Relaxed surfaces of V2Ni6O9 (P-1)

Miller indices refer to the conventional cell with roughly a = 5.1 Å, b = 5.1 Å, c = 6.6 Å, alpha = 75.0°, beta = 82.6°, gamma = 80.4°. A slab's termination, or an adsorbate's site, needn't be the most stable one. Unless it was free, the lattice is the bulk crystal's, which may come from another functional.

A (113) slab (60 Ni, 90 O and 20 V atoms), relaxed in r2SCAN:
170
Lattice="6.5901 0 0 1.2876 23.3659 0 0 0 23.2077" pbc="T T F"
O 2.753 7.745 7.167
O 6.692 19.428 7.167
O 0.131 0.026 7.438
O 2.748 1.376 7.426
Ni 0.755 2.047 7.43
O 5.346 2.512 7.422
V 3.575 3.335 7.441
O 1.648 3.916 7.433
O 1.435 10.392 7.447
Ni 6.023 11.069 7.398
O 4.069 11.709 7.438
O 6.687 13.059 7.426
Ni 4.694 13.73 7.43
O 2.695 14.195 7.422
V 0.924 15.018 7.441
O 5.587 15.599 7.433
O 5.374 22.075 7.447
Ni 3.372 22.751 7.398
Ni 4.732 0.623 7.461
O 3.899 5.255 7.473
V 1.972 5.944 7.466
O 6.737 6.626 7.451
Ni 4.711 7.128 7.452
Ni 0.84 8.484 7.482
O 5.363 9.105 7.466
Ni 3.377 9.693 7.454
Ni 2.081 12.306 7.461
O 1.247 16.938 7.473
V 5.911 17.627 7.466
O 4.086 18.309 7.451
Ni 2.06 18.811 7.452
Ni 4.779 20.167 7.482
O 2.712 20.788 7.466
Ni 7.316 21.376 7.454
Ni 5.452 2.664 9.444
O 6.073 11.018 9.392
Ni 2.801 14.347 9.444
O 3.422 22.701 9.392
Ni 0.184 0.039 9.493
O 4.748 0.657 9.52
Ni 2.758 1.295 9.501
O 0.818 1.975 9.493
O 3.449 3.294 9.478
Ni 1.43 3.924 9.477
Ni 4.1 5.288 9.491
O 2.067 5.85 9.495
V 6.789 6.493 9.493
O 4.905 7.194 9.507
O 0.626 8.477 9.549
V 5.316 9.165 9.536
O 3.475 9.798 9.489
Ni 1.439 10.377 9.526
Ni 4.123 11.721 9.493
O 2.096 12.34 9.52
Ni 6.697 12.978 9.501
O 4.757 13.658 9.493
O 7.387 14.977 9.478
Ni 5.369 15.607 9.477
Ni 1.449 16.971 9.491
O 6.006 17.533 9.495
V 4.138 18.176 9.493
O 2.254 18.877 9.507
O 4.565 20.16 9.549
V 2.665 20.848 9.536
O 7.414 21.481 9.489
Ni 5.378 22.06 9.526
O 6.063 4.644 9.635
O 3.412 16.327 9.635
O 5.448 2.579 11.47
O 2.796 14.262 11.47
O 0.005 0.04 11.61
V 4.702 0.731 11.619
O 2.846 1.389 11.568
Ni 0.822 1.943 11.603
Ni 3.501 3.297 11.599
O 1.483 3.914 11.589
Ni 6.072 4.541 11.644
O 4.117 5.234 11.604
Ni 2.163 5.926 11.564
O 6.752 6.553 11.618
Ni 4.734 7.17 11.609
Ni 0.823 8.525 11.605
O 5.389 9.078 11.64
V 3.533 9.737 11.589
O 1.64 10.427 11.598
O 3.944 11.723 11.61
V 2.051 12.414 11.619
O 6.785 13.072 11.568
Ni 4.761 13.626 11.603
Ni 0.85 14.98 11.599
O 5.422 15.597 11.589
Ni 3.421 16.224 11.644
O 1.466 16.917 11.604
Ni 6.101 17.609 11.564
O 4.1 18.236 11.618
Ni 2.082 18.853 11.609
Ni 4.762 20.208 11.605
O 2.737 20.761 11.64
V 7.472 21.42 11.589
O 5.579 22.11 11.598
O 2.787 7.888 11.737
O 6.726 19.571 11.737
O 2.172 5.824 13.573
O 6.111 17.507 13.573
Ni 0.206 0.091 13.682
O 4.76 0.669 13.718
V 2.919 1.303 13.672
O 1.019 1.99 13.659
O 3.33 3.273 13.701
V 1.446 3.975 13.714
O 6.168 4.618 13.713
Ni 4.135 5.18 13.717
Ni 6.805 6.544 13.731
O 4.786 7.173 13.729
O 0.827 8.492 13.715
Ni 5.477 9.172 13.706
O 3.487 9.81 13.688
Ni 1.46 10.429 13.714
Ni 4.145 11.774 13.682
O 2.109 12.352 13.718
V 6.858 12.986 13.672
O 4.958 13.673 13.659
O 7.268 14.956 13.701
V 5.384 15.658 13.714
O 3.517 16.301 13.713
Ni 1.484 16.863 13.717
Ni 4.153 18.226 13.731
O 2.135 18.856 13.729
O 4.766 20.175 13.715
Ni 2.826 20.855 13.706
O 7.426 21.493 13.688
Ni 5.399 22.112 13.714
Ni 2.783 7.804 13.764
O 6.101 11.133 13.816
Ni 6.722 19.487 13.764
O 3.449 22.816 13.816
O 2.872 1.363 15.741
Ni 0.805 1.984 15.725
V 6.263 4.523 15.741
O 4.336 5.212 15.735
Ni 3.503 9.844 15.746
O 6.811 13.045 15.741
Ni 4.744 13.667 15.725
V 3.612 16.206 15.741
O 1.685 16.895 15.735
Ni 7.442 21.527 15.746
O 0.21 0.075 15.76
Ni 4.858 0.774 15.754
Ni 3.524 3.339 15.755
O 1.498 3.842 15.757
O 6.587 6.551 15.775
V 4.66 7.133 15.766
O 2.889 7.955 15.785
Ni 0.89 8.421 15.778
O 5.487 9.092 15.782
O 1.514 10.442 15.77
Ni 6.15 11.082 15.809
O 4.149 11.758 15.76
Ni 2.207 12.457 15.754
Ni 0.873 15.022 15.755
O 5.437 15.525 15.757
O 3.936 18.234 15.775
V 2.009 18.816 15.766
O 6.828 19.638 15.785
Ni 4.829 20.104 15.778
O 2.836 20.775 15.782
O 5.453 22.125 15.77
Ni 3.499 22.765 15.809
O 5.482 2.722 16.04
O 2.831 14.405 16.04

A (1-20) slab (60 Ni, 90 O and 20 V atoms), relaxed in r2SCAN:
170
Lattice="6.6088 0 0 0.9085 23.4843 0 0 0 23.1937" pbc="T T F"
O 4.546 7.28 7.211
O 1.695 19.022 7.211
O 4.437 0.764 7.446
Ni 2.464 1.241 7.445
O 0.588 2.101 7.448
V 5.264 2.466 7.421
Ni 1.203 10.444 7.431
O 5.899 10.948 7.382
O 1.587 12.506 7.446
Ni 6.223 12.983 7.445
O 4.347 13.843 7.448
V 2.413 14.209 7.421
Ni 4.962 22.187 7.431
O 3.049 22.69 7.382
O 3.303 3.3 7.452
Ni 1.292 3.949 7.482
O 5.842 4.573 7.539
Ni 3.888 5.301 7.505
O 1.913 5.861 7.455
Ni 6.448 6.548 7.497
Ni 2.521 7.771 7.523
O 0.504 8.444 7.485
O 3.08 9.68 7.498
O 7.062 15.042 7.452
Ni 5.051 15.691 7.482
O 2.992 16.315 7.539
Ni 1.038 17.043 7.505
O 5.672 17.603 7.455
Ni 3.598 18.29 7.497
Ni 6.28 19.513 7.523
O 4.263 20.186 7.485
O 6.839 21.422 7.498
V 5.1 9.129 7.573
V 2.249 20.871 7.573
O 5.272 2.633 9.401
V 3.159 9.751 9.418
Ni 5.765 11.083 9.45
O 2.422 14.375 9.401
V 6.917 21.493 9.418
Ni 2.915 22.825 9.45
Ni 4.637 0.664 9.516
O 2.615 1.283 9.494
Ni 0.608 1.911 9.507
Ni 3.27 3.217 9.53
O 1.257 3.885 9.534
O 3.887 5.155 9.541
Ni 1.954 5.883 9.513
O 6.616 6.415 9.517
Ni 0.482 8.431 9.532
O 5.155 9.154 9.483
O 1.169 10.44 9.507
Ni 1.787 12.406 9.516
O 6.373 13.025 9.494
Ni 4.367 13.653 9.507
Ni 7.029 14.959 9.53
O 5.016 15.627 9.534
O 1.037 16.897 9.541
Ni 5.712 17.625 9.513
O 3.766 18.157 9.517
Ni 4.241 20.173 9.532
O 2.305 20.896 9.483
O 4.928 22.182 9.507
V 5.866 4.561 9.574
O 2.43 7.886 9.568
V 3.016 16.303 9.574
O 6.189 19.628 9.568
O 3.738 11.675 9.664
O 7.497 23.418 9.664
V 3.919 5.153 11.523
O 3.187 9.789 11.454
V 1.069 16.895 11.523
O 6.945 21.531 11.454
O 4.617 0.546 11.633
Ni 2.706 1.288 11.573
O 0.768 1.819 11.583
O 3.164 3.31 11.611
Ni 1.227 3.841 11.621
O 5.925 4.583 11.561
O 1.926 5.846 11.621
Ni 6.525 6.506 11.576
Ni 2.573 7.82 11.6
O 0.541 8.436 11.597
Ni 5.119 9.051 11.594
Ni 1.166 10.366 11.617
O 5.765 11.025 11.572
O 1.767 12.288 11.633
Ni 6.465 13.03 11.573
O 4.527 13.562 11.583
O 6.923 15.052 11.611
Ni 4.986 15.583 11.621
O 3.075 16.325 11.561
O 5.685 17.589 11.621
Ni 3.675 18.248 11.576
Ni 6.331 19.562 11.6
O 4.3 20.178 11.597
Ni 2.269 20.794 11.594
Ni 4.925 22.108 11.617
O 2.915 22.767 11.572
O 4.505 7.082 11.74
V 3.773 11.718 11.67
O 1.655 18.824 11.74
V 0.923 23.461 11.67
O 3.953 5.196 13.53
O 1.103 16.938 13.53
V 4.676 0.568 13.619
O 5.261 8.985 13.625
V 1.826 12.31 13.619
O 2.411 20.728 13.625
O 2.676 1.244 13.659
Ni 0.663 1.912 13.664
Ni 3.324 3.218 13.687
O 1.318 3.846 13.699
Ni 5.905 4.465 13.678
Ni 1.926 5.789 13.744
O 6.522 6.431 13.686
O 2.536 7.717 13.711
Ni 0.6 8.44 13.662
O 1.076 10.456 13.677
Ni 5.738 10.988 13.681
O 3.805 11.716 13.653
O 6.434 12.986 13.659
Ni 4.422 13.654 13.664
Ni 7.083 14.96 13.687
O 5.077 15.588 13.699
Ni 3.055 16.207 13.678
Ni 5.685 17.531 13.744
O 3.672 18.173 13.686
O 6.295 19.459 13.711
Ni 4.359 20.182 13.662
O 4.834 22.198 13.677
Ni 2.888 22.73 13.681
O 0.954 23.458 13.653
O 5.269 2.496 13.793
V 4.533 7.12 13.776
O 2.419 14.238 13.793
V 1.683 18.862 13.776
V 2.592 7.742 15.62
V 6.351 19.485 15.62
O 4.7 0.556 15.655
Ni 2.641 1.18 15.712
O 0.63 1.829 15.742
O 3.345 3.028 15.745
Ni 1.469 3.888 15.748
O 6.104 4.365 15.747
O 4.611 7.191 15.695
O 0.579 8.427 15.709
Ni 5.17 9.1 15.671
Ni 1.243 10.323 15.697
O 5.778 11.01 15.739
Ni 3.803 11.57 15.688
O 1.85 12.298 15.655
Ni 6.4 12.923 15.712
O 4.388 13.571 15.742
O 7.104 14.77 15.745
Ni 5.228 15.63 15.748
O 3.254 16.107 15.747
O 1.761 18.933 15.695
O 4.337 20.169 15.709
Ni 2.32 20.842 15.671
Ni 5.002 22.065 15.697
O 2.928 22.752 15.739
Ni 0.953 23.313 15.688
V 5.278 2.663 15.773
O 1.793 5.923 15.812
Ni 6.489 6.427 15.763
V 2.428 14.405 15.773
O 5.551 17.665 15.812
Ni 3.638 18.169 15.763
O 3.146 9.591 15.983
O 6.905 21.334 15.983

A (21-1) slab (60 Ni, 90 O and 20 V atoms), relaxed in r2SCAN:
170
Lattice="8.9115 0 0 -2.8315 17.6427 0 0 0 22.8882" pbc="T T F"
O 7.528 4.404 7.105
O 1.657 13.225 7.105
Ni 5.892 0.026 7.334
O 4.669 1.626 7.323
Ni 3.09 2.848 7.304
O 1.465 4.412 7.288
O 4.512 4.425 7.329
Ni 6.014 5.934 7.347
O 7.638 7.182 7.293
Ni 0.021 8.847 7.334
Ni 3.093 8.795 7.31
O -1.203 10.448 7.323
Ni 6.13 11.669 7.304
O -1.36 13.247 7.329
O 4.505 13.234 7.288
Ni 0.143 14.755 7.347
O 1.767 16.004 7.293
Ni -2.778 17.616 7.31
O 7.517 1.5 7.383
O 1.382 1.597 7.394
V -0.077 2.989 7.412
Ni 6.036 3.024 7.418
Ni 3.007 5.84 7.35
O 4.415 7.21 7.399
O 1.54 7.382 7.356
O 1.645 10.321 7.383
O 4.422 10.418 7.394
Ni 0.165 11.846 7.418
V 2.963 11.81 7.412
Ni 6.047 14.661 7.35
O -1.456 16.031 7.399
O 4.58 16.204 7.356
V 0.04 5.849 7.507
V 3.079 14.67 7.507
V 1.567 1.401 9.346
Ni 4.486 1.434 9.325
O 2.996 2.939 9.337
Ni 4.545 4.398 9.34
Ni 7.486 7.347 9.34
V 4.485 7.43 9.35
O 3.072 8.81 9.315
V 4.607 10.223 9.346
Ni -1.385 10.256 9.325
O 6.036 11.761 9.337
Ni -1.327 13.219 9.34
Ni 1.614 16.168 9.34
V -1.386 16.251 9.35
O -2.799 17.631 9.315
O 2.974 0.013 9.44
Ni 7.463 1.469 9.444
O 0.15 2.837 9.39
Ni 1.519 4.405 9.394
O 3.023 5.867 9.405
O 0.161 5.961 9.396
O 5.915 5.994 9.409
Ni 1.587 7.413 9.437
O 0.084 8.818 9.381
O 6.014 8.834 9.44
Ni 1.592 10.291 9.444
O 3.19 11.658 9.39
Ni 4.559 13.226 9.394
O 6.063 14.688 9.405
O 0.044 14.815 9.409
O 3.201 14.782 9.396
Ni 4.627 16.234 9.437
O 3.124 17.639 9.381
O 5.937 2.85 9.457
O 0.066 11.671 9.457
O 1.575 1.569 11.382
Ni 0.013 2.924 11.421
V 5.917 3.019 11.446
O 1.52 4.411 11.444
O 4.502 4.388 11.368
Ni 0.029 5.846 11.437
V 6.035 5.802 11.442
O 4.619 7.228 11.379
O 7.476 7.347 11.415
Ni 0.095 8.803 11.427
O 4.615 10.39 11.382
Ni 3.053 11.745 11.421
V 0.045 11.841 11.446
O -1.369 13.209 11.368
O 4.56 13.232 11.444
V 0.163 14.623 11.442
Ni 3.069 14.667 11.437
O -1.252 16.049 11.379
O 1.605 16.169 11.415
Ni 3.135 17.625 11.427
Ni 2.945 0.018 11.461
O 4.475 1.474 11.473
O 7.332 1.594 11.509
Ni 3.011 2.976 11.451
O 7.449 4.434 11.521
Ni 3.027 5.898 11.467
O 1.465 7.252 11.506
Ni 5.985 8.839 11.461
O -1.396 10.296 11.473
O 1.461 10.415 11.509
Ni 6.051 11.797 11.451
O 1.577 13.255 11.521
Ni 6.067 14.719 11.467
O 4.505 16.074 11.506
O 6.014 5.972 13.431
Ni 4.488 7.352 13.445
O 0.066 8.808 13.448
O 0.143 14.793 13.431
Ni -1.383 16.173 13.445
O 3.106 17.63 13.448
O 2.956 0.003 13.507
Ni 1.453 1.408 13.451
V 7.466 1.391 13.538
Ni 4.466 1.475 13.549
O 6.036 2.828 13.479
O 2.879 2.86 13.492
O 0.017 2.954 13.483
Ni 1.521 4.417 13.494
Ni 7.407 4.423 13.548
O 2.89 5.984 13.498
V 1.473 7.42 13.543
O 5.996 8.825 13.507
V 1.595 10.213 13.538
Ni 4.493 10.23 13.451
Ni -1.406 10.296 13.549
O 0.165 11.649 13.479
O 5.919 11.682 13.492
O 3.057 11.776 13.483
Ni 1.535 13.245 13.548
Ni 4.561 13.238 13.494
O 5.93 14.806 13.498
V 4.513 16.241 13.543
O 8.879 0.012 13.573
O 0.044 5.882 13.551
Ni 7.465 7.387 13.563
O 3.008 8.833 13.573
O 3.084 14.703 13.551
Ni 1.594 16.208 13.563
V 3 2.973 15.381
V 6.04 11.794 15.381
O 1.5 1.439 15.533
O 7.536 1.612 15.489
Ni 5.937 2.887 15.541
Ni 0.033 2.982 15.538
V 3.117 5.833 15.476
Ni 5.915 5.797 15.47
O 1.658 7.224 15.494
O 4.435 7.322 15.505
O 4.54 10.26 15.533
O 1.665 10.433 15.489
Ni 0.066 11.709 15.541
Ni 3.073 11.803 15.538
Ni 0.044 14.618 15.47
V 6.157 14.654 15.476
O 4.698 16.046 15.494
O -1.437 16.143 15.505
Ni 8.858 0.026 15.578
O 4.313 1.639 15.595
O 1.575 4.409 15.6
O 7.44 4.396 15.559
Ni -0.05 5.973 15.584
O 7.282 7.195 15.566
Ni 2.987 8.848 15.578
Ni 6.059 8.795 15.555
O -1.558 10.46 15.595
O 1.568 13.217 15.559
O 4.615 13.23 15.6
Ni 2.99 14.795 15.584
O 1.411 16.016 15.566
Ni 0.188 17.617 15.555
O 4.423 4.417 15.784
O -1.448 13.239 15.784

A (1-10) slab (24 Ni, 36 O and 8 V atoms), relaxed in r2SCAN:
68
Lattice="6.6088 0 0 -2.0941 7.45 0 0 0 27.3127" pbc="T T F"
O 0.819 2.605 7.259
Ni 2.635 2.144 7.508
O 4.554 1.638 7.731
V -0.029 1.097 7.997
O 2 0.374 8.131
O 3.949 6.652 8.129
Ni 1.944 7.249 8.308
Ni -0.749 6.045 8.616
O 1.324 5.442 8.764
Ni 3.304 4.933 8.95
Ni 0.688 3.565 9.091
O 5.256 4.196 9.212
O 2.699 2.987 9.395
V 4.675 2.284 9.538
O 0.059 1.731 9.805
Ni 1.982 1.022 10.06
O 3.937 0.529 10.223
O -0.586 6.526 10.59
Ni 1.358 6.003 10.718
O 3.302 5.314 10.955
V -1.32 4.768 11.185
O 0.669 4.09 11.282
O 4.693 2.877 11.488
Ni 2.668 3.474 11.483
Ni 0.026 2.214 11.842
O 2.052 1.623 12.023
Ni 4.079 1.026 12.193
O 6.017 0.36 12.545
Ni -0.668 7.201 12.537
O 1.34 6.579 12.745
V 3.332 5.888 12.854
O -1.276 5.345 13.066
Ni 0.643 4.649 13.306
O 2.592 4.145 13.464
O 0.177 2.708 13.849
Ni 2.126 2.204 14.006
O 4.045 1.508 14.246
V 6.046 0.965 14.459
O 1.429 0.274 14.568
O 3.361 6.493 14.768
Ni 1.343 7.102 14.775
Ni -1.31 5.827 15.119
O 0.717 5.23 15.289
Ni 2.743 4.639 15.47
Ni 0.101 3.379 15.83
O 4.685 3.976 15.825
O 2.1 2.763 16.03
V 4.089 2.085 16.128
O 6.076 1.539 16.358
Ni 1.411 0.849 16.594
O 3.355 0.327 16.723
O -1.168 6.324 17.089
Ni 0.787 5.83 17.253
O 2.71 5.122 17.508
V 4.703 4.569 17.774
O 0.07 3.865 17.918
O 4.122 2.657 18.101
Ni 2.081 3.287 18.222
Ni -0.535 1.919 18.363
O 1.445 1.411 18.549
Ni 3.518 0.807 18.697
Ni -1.269 7.054 19.005
O 5.429 0.201 19.183
O 0.769 6.478 19.182
V 2.798 5.756 19.316
O 4.824 5.215 19.582
Ni 0.135 4.709 19.804
O 1.95 4.248 20.054
